Relaxed structures from a DFT study of I on N's site in free-standing monolayer h-BN

They can include metastable forms and reference structures, such as a clean host or a free molecule. Learned potentials proposed many of the starting structures, and made any amorphous part.

A slab (B81IN80), relaxed in HSE06:
162
Lattice="22.4557 0 0 -11.2278 19.4472 0 0 0 16" pbc="T T F"
B 9.988 -0.002 6.541
B 12.482 0.002 6.543
N 7.485 1.435 6.55
N 9.979 1.44 6.539
N 12.474 1.443 6.542
B 8.73 2.158 6.542
B 11.224 2.163 6.538
N 8.721 3.6 6.538
N 11.218 3.604 6.534
B 7.469 4.315 6.542
B 9.968 4.323 6.533
B 12.463 4.327 6.54
N 7.468 5.757 6.537
N 9.966 5.765 6.529
N 12.462 5.769 6.535
B 6.217 6.47 6.542
B 8.717 6.482 6.531
B 11.214 6.488 6.529
B 13.709 6.491 6.544
N 6.223 7.913 6.536
N 8.72 7.925 6.528
N 11.215 7.93 6.526
N 13.711 7.932 6.534
B 4.973 8.626 6.54
B 7.471 8.643 6.531
B 9.968 8.651 6.526
B 12.463 8.653 6.528
B 14.96 8.651 6.538
N -4.993 10.084 6.54
N -2.494 10.074 6.549
N 0.001 10.066 6.548
N 2.493 10.065 6.539
N 4.985 10.073 6.534
N 7.479 10.087 6.53
N 9.972 10.094 6.527
N 12.466 10.095 6.527
N 14.963 10.091 6.532
B -6.241 10.806 6.535
B -3.741 10.797 6.541
B -1.244 10.792 6.545
B 1.249 10.79 6.539
B 3.74 10.795 6.534
B 6.233 10.807 6.532
B 8.726 10.816 6.53
B 11.22 10.818 6.528
B 13.716 10.814 6.53
N -6.237 12.246 6.536
N -3.737 12.238 6.537
N -1.24 12.234 6.536
N 1.255 12.234 6.532
N 3.749 12.241 6.531
N 6.244 12.254 6.533
N 8.734 12.262 6.535
N 11.224 12.262 6.534
N 13.719 12.256 6.534
B -7.485 12.969 6.539
B -4.985 12.959 6.538
B -2.487 12.956 6.537
B 0.008 12.956 6.533
B 2.502 12.961 6.531
B 4.997 12.972 6.534
B 7.492 12.989 6.538
B 9.981 12.989 6.539
B 12.473 12.982 6.538
N -7.481 14.409 6.546
N -4.98 14.399 6.543
N -2.484 14.397 6.538
N 0.011 14.399 6.533
N 2.508 14.404 6.532
N 5.006 14.417 6.538
N 7.505 14.438 6.549
N 9.989 14.437 6.55
N 12.476 14.426 6.547
B -6.227 15.118 6.549
B -3.731 15.118 6.543
B -1.236 15.119 6.536
B 1.259 15.123 6.533
B 3.755 15.131 6.539
N -3.729 16.558 6.547
N -1.235 16.561 6.538
N 1.26 16.565 6.536
N 3.759 16.574 6.548
B -2.482 17.281 6.544
B 0.012 17.284 6.538
B 2.508 17.289 6.545
N -2.484 18.722 6.545
N 0.009 18.726 6.538
B 14.979 0.007 6.575
B 0.12 0.157 6.609
N 2.488 1.404 6.577
N 4.988 1.427 6.564
N 14.968 1.448 6.578
B 1.171 1.979 6.61
B 3.731 2.137 6.574
B 6.233 2.151 6.555
B 13.718 2.166 6.557
B 16.209 2.172 6.628
N 1.166 3.463 6.647
N 3.711 3.568 6.571
N 6.22 3.591 6.551
N 13.712 3.607 6.555
N 16.202 3.611 6.632
B 2.433 4.235 6.599
B 4.963 4.3 6.558
B 14.956 4.33 6.582
N 2.457 5.694 6.589
N 4.967 5.739 6.553
N 14.956 5.771 6.568
N 17.449 5.771 6.632
B 1.226 6.439 6.603
B 3.709 6.439 6.563
B 16.203 6.491 6.582
B 18.699 6.484 6.627
N -3.751 7.922 6.578
N -1.252 7.903 6.597
N 1.237 7.888 6.568
N 3.724 7.89 6.55
N 16.207 7.93 6.554
B -2.497 8.632 6.574
B -0.004 8.622 6.571
B 2.483 8.618 6.551
B 17.458 8.645 6.556
B -8.727 15.135 6.552
B 6.254 15.149 6.55
B 8.754 15.177 6.561
B 11.233 15.16 6.555
N -8.722 16.575 6.562
N -6.222 16.556 6.555
N 6.263 16.593 6.567
N 8.773 16.633 6.587
N 11.24 16.61 6.568
B -9.965 17.309 6.572
B -7.466 17.274 6.561
B -4.975 17.278 6.554
B 5.007 17.301 6.571
B 7.512 17.327 6.602
B 10.024 17.384 6.597
N -7.456 18.71 6.563
N -4.974 18.718 6.557
N 2.505 18.731 6.55
N 5.005 18.741 6.597
N -9.952 18.751 6.576
N 10.059 18.866 6.646
B -8.689 19.422 6.569
B -6.217 19.437 6.562
B -3.731 19.442 6.551
B 17.48 0.018 6.657
N 17.459 1.456 6.682
B 17.444 4.334 6.692
N -0.019 5.714 6.673
N -2.512 5.76 6.682
B -1.256 6.461 6.658
N 7.517 18.767 6.672
B 19.99 0.055 6.797
B 18.688 2.181 6.835
N 18.684 3.618 6.82
B -0.033 4.269 6.798
B 19.93 4.333 6.836
N 19.93 1.47 7.041
N -1.288 3.613 7.041
B 21.025 2.267 7.5
I -0.529 1.746 9.474

A slab (B81IN80), relaxed in HSE06:
162
Lattice="22.4557 0 0 -11.2278 19.4472 0 0 0 16" pbc="T T F"
I 0.497 1.727 6.502
B 1.428 2.265 8.453
N 2.523 1.467 8.909
N 1.285 3.613 8.909
B 3.765 2.179 9.116
N 3.768 3.616 9.128
B 2.522 4.332 9.115
B 2.461 0.054 9.167
B 0.03 4.265 9.166
B 4.972 0.017 9.309
N 4.993 1.455 9.276
B 6.243 2.17 9.335
N -1.169 3.46 9.33
N 6.25 3.609 9.326
B 5.009 4.332 9.261
N 0.015 5.711 9.293
N 2.509 5.758 9.275
N 5.003 5.769 9.325
B 1.253 6.458 9.307
B 3.753 6.482 9.334
N -7.522 18.766 9.294
N -10.064 18.866 9.331
B 7.473 0.006 9.409
B 22.33 0.156 9.379
N 7.484 1.446 9.397
N 19.963 1.402 9.43
B 21.28 1.974 9.379
B 18.721 2.134 9.435
B 8.734 2.164 9.425
N 8.74 3.605 9.421
N 18.742 3.566 9.424
B -2.435 4.232 9.384
B 7.496 4.328 9.383
B 9.988 4.325 9.441
B 17.489 4.297 9.435
N -2.46 5.691 9.386
N 17.486 5.737 9.429
N 7.496 5.769 9.397
N 9.99 5.766 9.441
N 14.984 5.754 9.448
B -3.712 6.436 9.414
B -1.229 6.436 9.369
B 6.249 6.489 9.383
B 8.743 6.489 9.428
B 11.238 6.486 9.449
B 16.236 6.468 9.438
N -3.727 7.887 9.425
N -1.24 7.885 9.409
N 1.249 7.9 9.379
N 3.747 7.919 9.396
N 6.245 7.928 9.42
N 8.742 7.929 9.441
N 13.732 7.923 9.447
N 16.229 7.911 9.437
B -4.976 8.623 9.435
B -2.486 8.615 9.428
B 0 8.619 9.41
B 2.494 8.63 9.407
B 4.994 8.642 9.425
B 7.492 8.649 9.441
B 12.484 8.648 9.449
B 14.981 8.641 9.442
B 9.989 8.65 9.449
N -4.988 10.071 9.441
N -2.496 10.062 9.446
N -0.005 10.063 9.445
N 2.49 10.071 9.447
N 12.48 10.092 9.447
N 14.973 10.085 9.441
B -6.236 10.805 9.442
B -3.743 10.793 9.448
B 13.726 10.814 9.442
N -6.248 12.252 9.442
N 11.228 12.26 9.448
N 13.718 12.26 9.438
B -7.495 12.987 9.435
B -5 12.97 9.448
B 12.471 12.988 9.439
N -7.509 14.436 9.426
N -5.01 14.415 9.446
N 12.463 14.435 9.43
B -6.258 15.148 9.429
B -8.757 15.175 9.415
B 11.219 15.158 9.436
N -8.777 16.631 9.387
N -6.267 16.592 9.41
N -3.763 16.572 9.446
N 11.212 16.609 9.424
B -7.516 17.326 9.371
B -5.011 17.299 9.412
B 9.961 17.307 9.435
B -10.028 17.383 9.385
N -5.009 18.739 9.38
N -2.509 18.729 9.449
N 9.948 18.748 9.431
B 8.685 19.42 9.447
B 9.97 0 9.463
N 9.978 1.441 9.456
N 12.472 1.438 9.477
N 14.967 1.433 9.475
N 17.464 1.425 9.458
B 16.219 2.149 9.461
B 11.227 2.161 9.464
B 13.722 2.156 9.472
N 11.234 3.602 9.458
N 13.731 3.597 9.464
N 16.232 3.589 9.451
B 12.484 4.321 9.459
B 14.983 4.313 9.454
N 12.486 5.763 9.454
B 13.735 6.48 9.45
N 11.237 7.928 9.45
N 4.99 10.082 9.455
N 7.489 10.089 9.458
N 9.986 10.093 9.454
B -1.252 10.788 9.455
B 1.24 10.789 9.458
B 3.737 10.795 9.462
B 6.237 10.804 9.464
B 8.736 10.812 9.459
B 11.232 10.816 9.45
N -3.753 12.239 9.456
N -1.258 12.232 9.471
N 1.236 12.232 9.48
N 3.733 12.235 9.482
N 6.234 12.244 9.477
N 8.733 12.253 9.464
B -2.506 12.958 9.467
B -0.012 12.954 9.482
B 2.483 12.954 9.488
B 4.981 12.957 9.485
B 7.481 12.966 9.472
B 9.979 12.98 9.455
N -2.511 14.402 9.472
N -0.015 14.396 9.491
N 2.48 14.395 9.498
N 4.977 14.396 9.492
N 7.477 14.406 9.475
N 9.976 14.424 9.452
B -3.759 15.13 9.456
B -1.263 15.121 9.482
B 1.232 15.117 9.497
B 3.727 15.115 9.497
B 6.223 15.116 9.484
B 8.723 15.133 9.462
N -1.264 16.563 9.48
N 1.231 16.559 9.498
N 3.725 16.556 9.498
N 6.218 16.554 9.484
N 8.718 16.573 9.458
B -2.512 17.288 9.459
B -0.016 17.282 9.488
B 2.478 17.278 9.497
B 4.971 17.275 9.49
B 7.462 17.272 9.471
N -0.013 18.724 9.483
N 2.48 18.72 9.492
N 4.97 18.716 9.484
N 7.452 18.708 9.468
B 1.236 19.443 9.485
B 3.727 19.44 9.484
B 6.214 19.434 9.47

A slab (B81IN80, charge -1, net moment 1 μB), relaxed in HSE06:
162
Lattice="22.4557 0 0 -11.2278 19.4472 0 0 0 16" pbc="T T F"
I 0.838 1.924 6.36
B 1.276 2.177 8.66
N 2.481 1.449 9.084
N 1.248 3.585 9.084
N 3.748 3.604 9.12
B 3.723 2.162 9.165
B 2.486 4.304 9.165
B 4.986 4.319 9.213
N 4.979 1.451 9.315
B 6.226 2.165 9.318
N 6.241 3.605 9.269
B 7.486 4.323 9.318
N 2.499 5.747 9.315
N 4.995 5.763 9.269
N 7.492 5.766 9.329
B 3.74 6.47 9.318
B 6.239 6.482 9.318
B 6.229 15.123 9.347
N 3.728 16.558 9.347
N 6.222 16.557 9.307
B 4.978 17.279 9.314
B 7.472 17.282 9.301
N 4.974 18.718 9.307
N 7.457 18.711 9.272
B 3.736 19.441 9.346
B 6.228 19.437 9.3
B 8.703 19.43 9.312
B 4.963 0.018 9.422
B 7.469 0.006 9.434
B 9.97 0 9.424
B 2.449 0.057 9.396
N 7.479 1.445 9.38
N 9.978 1.442 9.403
N 12.476 1.438 9.399
N 14.976 1.434 9.377
N 17.479 1.426 9.351
N 19.99 1.402 9.366
B 16.238 2.147 9.398
B 18.757 2.128 9.407
B 8.728 2.163 9.38
B 11.229 2.16 9.404
B 13.731 2.155 9.405
N 8.737 3.604 9.361
N 11.235 3.602 9.412
N 13.735 3.597 9.441
B 0.026 4.254 9.395
B 9.986 4.323 9.392
B 12.487 4.319 9.441
N 9.989 5.766 9.405
B 1.25 6.45 9.42
B 8.739 6.486 9.38
N 3.744 7.915 9.38
N 6.242 7.925 9.362
N 8.741 7.929 9.406
B 2.492 8.626 9.433
B 4.989 8.638 9.381
B 7.489 8.647 9.394
N 4.99 10.081 9.404
N 7.49 10.089 9.414
B 3.738 10.795 9.425
B 6.237 10.805 9.406
B 8.737 10.816 9.443
N 3.736 12.237 9.418
N 6.236 12.246 9.401
N 8.736 12.257 9.444
B 2.486 12.956 9.437
B 4.984 12.96 9.394
B 7.485 12.974 9.407
N 2.483 14.397 9.413
N 4.98 14.399 9.367
N 7.482 14.413 9.38
B 1.236 15.119 9.436
B 3.732 15.118 9.372
B 8.73 15.15 9.4
N 1.234 16.56 9.413
N 8.727 16.585 9.353
B -0.012 17.283 9.436
B 2.483 17.28 9.372
B 9.974 17.341 9.408
N -0.01 18.725 9.417
N 2.484 18.721 9.366
N 9.962 18.772 9.367
B 1.24 19.444 9.392
N 16.24 3.587 9.472
N 18.751 3.561 9.538
B 14.993 4.31 9.481
B 17.506 4.289 9.536
N 0.017 5.714 9.494
N 12.488 5.762 9.47
N 14.988 5.753 9.531
B 11.239 6.485 9.451
B 13.74 6.478 9.517
N 1.25 7.901 9.471
N 11.237 7.928 9.477
N 13.734 7.923 9.549
B 0.004 8.617 9.54
B 12.486 8.649 9.525
B 9.988 8.651 9.452
N -0.002 10.066 9.543
N 2.492 10.072 9.454
N 9.987 10.094 9.472
N 12.481 10.094 9.55
B 1.243 10.789 9.493
B 11.233 10.821 9.519
N 1.239 12.234 9.482
N 11.229 12.264 9.533
B -0.009 12.955 9.511
B 9.981 12.99 9.484
N -0.012 14.398 9.487
N 9.979 14.432 9.475
B -1.26 15.123 9.511
B 11.22 15.177 9.539
N -3.759 16.574 9.544
N -1.261 16.564 9.482
N 11.212 16.619 9.54
B -5.011 17.303 9.541
B -2.51 17.289 9.493
N -5.008 18.74 9.472
N -2.507 18.73 9.453
N -7.518 18.765 9.496
B -0.119 0.239 9.565
B -1.101 1.938 9.564
N -1.16 3.46 9.595
B -2.414 4.216 9.592
N -2.454 5.69 9.617
N 17.491 5.733 9.593
B -3.701 6.429 9.618
B -1.222 6.432 9.582
B 16.244 6.463 9.578
N -3.723 7.887 9.635
N -1.236 7.889 9.597
N 16.232 7.909 9.608
B -4.971 8.621 9.63
B -2.481 8.614 9.621
B 14.985 8.64 9.59
N -4.985 10.072 9.639
N -2.493 10.065 9.617
N 14.975 10.086 9.612
B -6.233 10.806 9.632
B -3.739 10.793 9.629
B -1.249 10.788 9.577
B 13.727 10.818 9.591
N -3.749 12.241 9.621
N -1.255 12.234 9.562
N -6.245 12.254 9.64
N 13.719 12.264 9.61
B -7.495 12.993 9.631
B -4.998 12.973 9.629
B -2.503 12.96 9.584
B 12.472 12.997 9.581
N -7.507 14.44 9.637
N -5.006 14.417 9.619
N -2.507 14.404 9.563
N 12.464 14.442 9.595
B -3.757 15.133 9.578
B -8.758 15.188 9.621
B -6.256 15.153 9.623
N -8.775 16.638 9.619
N -6.262 16.593 9.599
B -7.516 17.333 9.584
B -10.031 17.41 9.594
N -10.059 18.874 9.596

A slab (B81IN80, charge +2), relaxed in rev-vdW-DF2:
162
Lattice="22.5838 0 0 -11.2919 19.5581 0 0 0 16" pbc="T T F"
I -0.003 1.445 6.65
B 1.529 2.331 8.219
B 21.054 2.331 8.224
B 11.291 19.24 8.225
N 2.56 1.446 8.495
N 20.023 1.446 8.502
N -1.278 3.667 8.497
N 1.278 3.667 8.493
N -10.01 18.79 8.5
N 10.009 18.79 8.504
B 0 4.398 8.568
B -8.738 19.532 8.57
B 8.738 19.532 8.577
B 3.825 2.19 8.8
B 18.759 2.19 8.81
B 2.555 4.391 8.801
B 20.029 4.391 8.806
N 0 5.798 8.8
B 10.021 17.324 8.816
B 12.562 17.324 8.811
N -7.525 18.832 8.801
N 7.525 18.832 8.812
N 5.032 1.45 8.943
N 3.775 3.628 8.881
N 18.809 3.628 8.889
N -2.516 5.806 8.948
N 2.516 5.806 8.945
B -1.263 6.538 8.93
B 1.263 6.538 8.928
N 11.292 16.647 8.897
B -7.516 17.369 8.932
B 7.516 17.369 8.943
B -6.253 19.556 8.926
B 6.253 19.556 8.939
N 17.553 1.45 8.955
N -1.255 7.966 9.047
N 1.255 7.966 9.047
N -8.777 16.649 8.954
N 8.777 16.649 8.962
N -6.275 16.661 9.048
N -5.02 18.836 9.043
B 7.536 0.002 9.124
B 15.048 0.002 9.135
N 7.53 1.451 9.146
B 6.294 2.18 9.081
B 16.29 2.18 9.091
N 6.276 3.624 9.125
N 16.308 3.624 9.133
B 5.04 4.359 9.056
B 17.544 4.359 9.064
N 5.022 5.797 9.127
N 17.562 5.797 9.132
B 3.78 6.534 9.085
B 18.804 6.534 9.088
B -2.514 8.698 9.13
B 0 8.7 9.078
B 2.515 8.698 9.131
N 0 10.138 9.148
N 10.038 14.484 9.147
N 12.547 14.484 9.143
B -6.271 15.205 9.133
B 6.271 15.205 9.144
B 8.778 15.191 9.103
B 11.292 15.187 9.075
B 13.806 15.191 9.095
N -3.767 16.662 9.145
N 6.276 16.661 9.061
B -5.012 17.381 9.076
B 5.012 17.381 9.089
N 5.02 18.836 9.056
B 10.039 0.002 9.213
B 12.545 0.002 9.218
N 10.038 1.45 9.236
N 12.546 1.45 9.24
N 15.054 1.451 9.156
B 8.79 2.177 9.217
B 13.794 2.177 9.223
B 7.537 4.352 9.22
B 15.046 4.352 9.224
B 6.283 6.525 9.222
B 16.301 6.525 9.225
N -3.766 7.969 9.154
N 3.767 7.969 9.153
B 5.025 8.697 9.226
B 17.559 8.697 9.225
N -5.02 10.141 9.245
N -2.51 10.139 9.181
N 2.51 10.139 9.183
N 5.02 10.141 9.249
B -3.766 10.866 9.22
B -1.256 10.867 9.179
B 1.256 10.867 9.18
B 3.767 10.866 9.224
N -6.274 12.314 9.248
N -3.765 12.314 9.223
N -1.255 12.313 9.204
N 1.255 12.313 9.207
N 3.765 12.314 9.23
B -5.019 13.036 9.221
B -2.51 13.038 9.211
B 0 13.039 9.209
B 2.51 13.038 9.217
B 5.019 13.036 9.229
B 7.528 13.031 9.239
B 10.037 13.028 9.24
B 12.547 13.028 9.237
B 15.056 13.031 9.231
N -7.528 14.485 9.16
N -5.021 14.488 9.182
N -2.511 14.488 9.203
N 0 14.488 9.213
N 2.511 14.488 9.209
N 5.021 14.488 9.191
N 7.528 14.485 9.169
B -3.763 15.21 9.177
B -1.254 15.212 9.206
B 1.255 15.212 9.21
B 3.763 15.21 9.187
N -1.256 16.662 9.201
N 1.256 16.662 9.206
N 3.767 16.662 9.156
B -2.507 17.385 9.174
B 0 17.386 9.21
B 2.507 17.385 9.183
N -2.511 18.836 9.174
N 0 18.835 9.219
N 2.511 18.836 9.184
B 11.292 2.176 9.261
N 8.783 3.623 9.253
N 11.292 3.623 9.292
N 13.801 3.623 9.256
B 10.04 4.349 9.295
B 12.544 4.35 9.296
N 7.529 5.796 9.258
N 10.037 5.796 9.323
N 12.546 5.796 9.323
N 15.055 5.796 9.261
B 8.787 6.522 9.309
B 11.292 6.521 9.338
B 13.797 6.522 9.31
N 6.275 7.968 9.258
N 8.783 7.968 9.327
N 13.801 7.968 9.327
N 16.309 7.968 9.259
B 7.532 8.693 9.303
B 10.039 8.692 9.343
B 12.545 8.692 9.343
B 15.052 8.693 9.302
N 7.529 10.141 9.305
N 10.038 10.141 9.334
N 12.546 10.141 9.333
N 15.055 10.141 9.302
B 6.276 10.864 9.275
B 8.784 10.862 9.311
B 11.292 10.861 9.321
B 13.8 10.862 9.307
B 16.308 10.864 9.27
N 6.274 12.314 9.255
N 8.783 12.314 9.273
N 11.292 12.314 9.275
N 13.801 12.314 9.267
N 11.292 7.968 9.35

A slab (B144IN143, charge +2), relaxed in r2SCAN+rVV10:
288
Lattice="29.9931 0 0 -14.9966 25.9748 0 0 0 16" pbc="T T F"
I 0 1.443 6.558
B 1.532 2.328 8.134
B 28.461 2.328 8.134
B 14.996 25.649 8.134
N 2.552 1.44 8.406
N 27.441 1.44 8.406
N -1.274 3.655 8.407
N 1.274 3.655 8.407
N -13.718 25.209 8.406
N 13.718 25.209 8.406
B 0 4.384 8.481
B -12.45 25.947 8.48
B 12.449 25.947 8.48
B 3.816 2.183 8.709
B 26.177 2.183 8.71
B 2.548 4.378 8.709
B 27.444 4.378 8.71
N 0 5.777 8.713
B 13.729 23.744 8.71
B 16.264 23.744 8.71
N -11.243 25.251 8.711
N 11.243 25.251 8.712
N 3.763 3.616 8.788
N 26.23 3.616 8.79
B -1.259 6.516 8.843
B 1.259 6.516 8.843
N 14.997 23.073 8.79
B -11.233 23.791 8.842
B 11.233 23.791 8.843
B -9.974 25.972 8.841
B 9.974 25.972 8.843
N 5.014 1.444 8.854
N 24.979 1.444 8.856
N -2.508 5.785 8.857
N 2.508 5.785 8.855
N -12.49 23.075 8.856
N 12.49 23.075 8.857
B 6.274 2.173 9
B 23.719 2.172 9.004
N 6.254 3.611 9.044
N 23.739 3.611 9.049
B 5.025 4.344 8.968
B 24.968 4.344 8.972
N 5.004 5.775 9.044
N 24.989 5.775 9.048
B 3.769 6.512 9.001
B 26.224 6.512 9.004
N -1.251 7.936 8.971
N 1.251 7.936 8.97
B 0 8.668 9.01
N 13.747 20.918 9.048
N 16.246 20.918 9.048
B 12.491 21.62 9.004
B 14.997 21.615 8.972
B 17.502 21.62 9.003
N -9.999 23.088 8.969
N 9.999 23.088 8.971
B -8.739 23.805 9.007
B 8.739 23.805 9.01
N -8.748 25.255 8.967
N 8.748 25.255 8.971
B 7.509 0.002 9.063
B 22.484 0.002 9.068
N 7.502 1.446 9.081
N 22.491 1.446 9.086
N -3.753 7.939 9.085
N 3.753 7.939 9.083
B -2.506 8.667 9.067
B 2.506 8.667 9.065
N -2.501 10.098 9.141
N 0 10.098 9.1
N 2.501 10.098 9.14
B -1.252 10.826 9.147
B 1.252 10.826 9.146
N -11.248 20.92 9.084
N -8.751 20.925 9.138
N 8.751 20.925 9.141
N 11.248 20.92 9.086
B -9.994 21.636 9.065
B -7.496 21.642 9.144
B 7.496 21.642 9.147
B 9.994 21.636 9.067
N -7.501 23.091 9.096
N 7.502 23.091 9.1
B -6.244 23.81 9.143
B 6.245 23.81 9.147
N -6.251 25.256 9.137
N 6.251 25.256 9.142
B 10.002 0.002 9.204
B 19.991 0.002 9.209
N 9.998 1.445 9.225
N 19.995 1.445 9.231
B 8.759 2.169 9.175
B 21.234 2.169 9.181
N 8.75 3.61 9.21
N 21.244 3.61 9.217
B 7.512 4.336 9.157
B 22.481 4.336 9.163
N 7.501 5.774 9.204
N 22.492 5.774 9.209
B 6.262 6.502 9.158
B 23.731 6.502 9.163
N 6.251 7.937 9.211
N 23.742 7.937 9.215
B 5.008 8.666 9.177
B 24.985 8.666 9.18
N -5.001 10.1 9.229
N 5.001 10.1 9.226
B -3.753 10.826 9.207
B 3.753 10.826 9.205
N -3.75 12.263 9.246
N -1.25 12.262 9.201
N 1.25 12.262 9.201
N 3.75 12.263 9.245
B -2.501 12.988 9.238
B 0 12.988 9.217
B 2.501 12.988 9.237
N 0 14.428 9.249
N -9.999 18.758 9.227
N -7.501 18.76 9.244
N 7.501 18.76 9.246
N 9.999 18.758 9.229
N 12.498 18.757 9.215
N 14.997 18.757 9.209
N 17.495 18.757 9.214
B -8.747 19.476 9.205
B -6.249 19.479 9.236
B 6.249 19.479 9.237
B 8.747 19.476 9.207
B 11.246 19.469 9.18
B 13.746 19.466 9.162
B 16.247 19.466 9.162
B 18.747 19.469 9.178
N -6.252 20.926 9.199
N -3.752 20.926 9.248
N 3.752 20.926 9.249
N 6.252 20.926 9.201
B -4.998 21.645 9.215
B 4.998 21.645 9.217
N -5.002 23.091 9.199
N 5.002 23.091 9.202
B -3.748 23.811 9.236
B 3.748 23.811 9.239
N -3.751 25.255 9.244
N 3.751 25.255 9.248
B 12.499 0.002 9.287
B 14.997 0.001 9.316
B 17.494 0.002 9.29
N 12.497 1.444 9.312
N 14.997 1.444 9.342
N 17.497 1.444 9.315
B 11.252 2.167 9.288
B 13.748 2.166 9.346
B 16.245 2.166 9.348
B 18.741 2.167 9.293
N 11.248 3.609 9.319
N 18.746 3.609 9.324
B 10.005 4.333 9.287
B 19.989 4.333 9.293
N 9.998 5.773 9.322
N 19.995 5.773 9.327
B 8.756 6.498 9.286
B 21.238 6.498 9.291
N 8.749 7.937 9.321
N 21.244 7.937 9.325
B 7.505 8.662 9.287
B 22.488 8.662 9.291
N 7.499 10.101 9.318
N 22.494 10.101 9.321
B 6.253 10.825 9.288
B 23.74 10.825 9.29
N -6.249 12.265 9.312
N 6.25 12.265 9.31
B -7.5 12.988 9.344
B -5.001 12.988 9.287
B 5.001 12.988 9.286
B 7.501 12.988 9.343
N -7.499 14.43 9.339
N -5 14.429 9.298
N -2.5 14.428 9.263
N 2.5 14.428 9.263
N 5 14.429 9.298
N 7.499 14.43 9.339
B -8.749 15.15 9.344
B -6.25 15.151 9.313
B -3.75 15.152 9.283
B -1.25 15.152 9.263
B 1.25 15.152 9.262
B 3.75 15.152 9.282
B 6.25 15.151 9.313
B 8.749 15.15 9.344
N -8.749 16.595 9.311
N -6.25 16.595 9.297
N -3.75 16.594 9.283
N -1.25 16.594 9.274
N 1.25 16.594 9.274
N 3.75 16.594 9.284
N 6.25 16.595 9.298
N 8.749 16.595 9.311
N 11.248 16.595 9.321
N 13.747 16.594 9.324
N 16.246 16.594 9.324
N 18.745 16.595 9.32
B -7.499 17.314 9.286
B -5 17.316 9.282
B -2.5 17.316 9.278
B 0 17.316 9.276
B 2.5 17.316 9.278
B 5 17.316 9.282
B 7.499 17.314 9.287
B 9.998 17.311 9.29
B 12.497 17.309 9.29
B 14.997 17.308 9.289
B 17.496 17.309 9.29
B 19.995 17.311 9.289
N -5.001 18.76 9.262
N -2.501 18.76 9.274
N 0 18.76 9.278
N 2.501 18.76 9.274
N 5.001 18.76 9.263
B -3.749 19.481 9.261
B -1.25 19.481 9.276
B 1.25 19.481 9.276
B 3.749 19.481 9.262
N -1.251 20.925 9.274
N 1.251 20.925 9.275
B -2.499 21.646 9.262
B 0 21.646 9.278
B 2.499 21.646 9.263
N -2.501 23.09 9.262
N 0 23.09 9.285
N 2.501 23.09 9.264
B -1.249 23.811 9.283
B 1.249 23.811 9.284
N -1.25 25.255 9.299
N 1.25 25.255 9.301
N 13.747 3.608 9.376
N 16.246 3.608 9.378
B 12.5 4.331 9.367
B 14.997 4.331 9.394
B 17.493 4.331 9.37
N 12.497 5.773 9.394
N 14.997 5.773 9.418
N 17.496 5.773 9.396
B 11.251 6.496 9.375
B 13.748 6.495 9.419
B 16.245 6.495 9.42
B 18.742 6.496 9.378
N 11.248 7.937 9.398
N 13.747 7.937 9.433
N 16.246 7.937 9.433
N 18.746 7.937 9.4
B 10.002 8.66 9.374
B 12.499 8.659 9.424
B 14.997 8.659 9.439
B 17.494 8.659 9.425
B 19.992 8.66 9.377
N 9.998 10.101 9.391
N 12.497 10.101 9.431
N 14.997 10.101 9.442
N 17.496 10.101 9.431
N 19.995 10.101 9.393
B 8.751 10.824 9.364
B 11.249 10.823 9.415
B 13.748 10.823 9.437
B 16.246 10.823 9.437
B 18.744 10.823 9.416
B 21.242 10.824 9.366
N 8.749 12.265 9.372
N 11.248 12.266 9.413
N 13.747 12.266 9.429
N 16.246 12.266 9.429
N 18.745 12.266 9.413
N 21.245 12.265 9.373
B 9.999 12.987 9.389
B 12.498 12.986 9.415
B 14.997 12.985 9.422
B 17.495 12.986 9.415
B 19.994 12.987 9.39
N 9.999 14.43 9.372
N 12.498 14.43 9.391
N 14.997 14.43 9.396
N 17.496 14.43 9.391
N 19.995 14.43 9.372
B 11.248 15.149 9.365
B 13.747 15.148 9.374
B 16.246 15.148 9.374
B 18.745 15.149 9.365
